Relaxed structures: R-3c Fe2O3(0001) on R-3c Al2O3(0001)

1 cell of Fe2O3(0001) on 1 of Al2O3(0001), with [2-1-10] along [1-210]; the film is strained by −4.9% and −4.9% in the plane and +3.3% along its normal. The learned potential PET-MAD placed the film on the substrate, for up to three pairs of terminations. DFT then relaxed up to 6 Å on each side of the interface, with the rest of the substrate held and the rest of the film rigid, and the same atoms of each slab alone.

The interface (16 Al, 20 Fe and 54 O atoms), relaxed in r2SCAN+rVV10:
90
Lattice="4.7491 0 0 -2.3745 4.1128 0 0 0 53.76" pbc="T T F"
Al 0.001 2.742 7.438
O 3.249 0.062 7.63
O 0.804 1.268 7.631
O 3.071 2.781 7.63
Al 2.375 1.37 8.513
Al 0 0 8.777
O 1.637 0.089 9.777
O 3.853 1.371 9.778
O 1.634 2.649 9.777
Al 0 2.741 10.652
Al 2.374 1.371 11.109
O 0.727 1.482 11.954
O -1.454 2.742 11.954
O 0.727 4.001 11.954
Al 0 0 12.792
Al 0 2.742 13.275
O 1.454 0 14.113
O -0.727 1.26 14.113
O 1.647 2.853 14.113
Al 2.374 1.371 14.951
Al 0 0 15.434
O 3.102 0.111 16.272
O 0.92 1.371 16.272
O 3.102 2.631 16.272
Al 0 2.742 17.11
Al 2.374 1.371 17.593
O -0.727 1.482 18.43
O 1.454 2.742 18.43
O -0.727 4.001 18.43
Al 0 0 19.259
Al 0 2.742 19.751
O 3.292 0.007 20.582
O 0.734 1.258 20.582
O 3.097 2.849 20.582
Al 2.374 1.372 21.439
Al 0 0.001 21.882
O 1.637 0.071 22.724
O 3.869 1.384 22.724
O 1.617 2.66 22.724
Al 0 2.742 23.592
Fe 2.374 1.372 24.154
O 0.697 1.495 24.976
O -1.429 2.763 24.975
O 0.732 3.97 24.975
Fe 0 0.001 25.916
Fe 0 2.743 26.467
O 1.471 0.006 27.382
O 4.009 1.273 27.381
O 1.643 2.837 27.382
Fe 2.374 1.372 28.312
Fe 0 0.001 28.847
O 3.113 0.134 29.783
O 0.932 1.352 29.783
O 3.078 2.631 29.783
Fe 0 2.743 30.664
Fe 2.374 1.372 31.248
O -0.704 1.485 32.129
O 1.442 2.763 32.129
O -0.738 3.982 32.129
Fe 0 0.002 33.053
Fe 0 2.743 33.576
O 0.703 1.26 34.5
O -1.636 2.876 34.5
O 0.932 4.094 34.5
Fe 2.374 1.372 35.381
Fe 0 0.001 35.965
O 1.67 0.114 36.846
O 3.817 1.391 36.846
O 1.637 2.611 36.846
Fe 0 2.744 37.77
Fe 2.375 1.372 38.293
O 0.738 1.505 39.217
O -1.442 2.723 39.217
O 0.703 4.002 39.217
Fe 0 0.001 40.098
Fe 0 2.743 40.682
O 1.442 0.021 41.563
O 4.011 1.24 41.563
O 1.67 2.856 41.562
Fe 2.374 1.372 42.478
Fe 0 0.001 42.972
O 3.102 0.083 43.889
O 0.896 1.387 43.888
O 3.127 2.646 43.888
Fe 0 2.743 44.938
Fe 2.374 1.372 45.236
O -0.813 1.524 46.232
O 1.463 2.648 46.234
O -0.649 4.057 46.233
Fe 0 0.001 46.485

The strained slab of R-3c Fe2O3(0001) alone (20 Fe and 30 O atoms), relaxed in r2SCAN+rVV10:
50
Lattice="4.7491 0 0 -2.3745 4.1128 0 0 0 35.84" pbc="T T F"
Fe 2.375 1.372 6.704
O 0.698 1.423 7.244
O -1.492 2.799 7.243
O 0.795 4.007 7.244
Fe 0 0.001 8.254
Fe 0 2.743 8.593
O -0.732 1.301 9.63
O 1.615 2.83 9.63
O -0.882 4.097 9.63
Fe 2.375 1.372 10.558
Fe 0 0.002 11.102
O 3.113 0.135 12.031
O 0.933 1.353 12.031
O 3.078 2.631 12.031
Fe 0 2.744 12.912
Fe 2.375 1.373 13.496
O -0.704 1.486 14.376
O 1.443 2.763 14.377
O -0.737 3.982 14.376
Fe 0.001 0.002 15.3
Fe 0.001 2.744 15.824
O 0.704 1.26 16.748
O -1.636 2.876 16.748
O 0.933 4.095 16.748
Fe 2.375 1.373 17.628
Fe 0.001 0.002 18.213
O 1.671 0.115 19.093
O 3.817 1.392 19.094
O 1.638 2.611 19.093
Fe 0.001 2.744 20.017
Fe 2.375 1.373 20.541
O 0.739 1.506 21.465
O -1.442 2.724 21.465
O 0.704 4.002 21.465
Fe 0 0.002 22.346
Fe 0.001 2.744 22.93
O 1.443 0.021 23.811
O 4.012 1.241 23.81
O 1.671 2.857 23.81
Fe 2.375 1.372 24.725
Fe 0.001 0.001 25.22
O 3.103 0.083 26.137
O 0.897 1.388 26.135
O 3.128 2.646 26.135
Fe 0 2.743 27.185
Fe 2.375 1.372 27.484
O -0.812 1.524 28.48
O 1.464 2.648 28.482
O -0.648 4.057 28.481
Fe 0 0.002 28.732
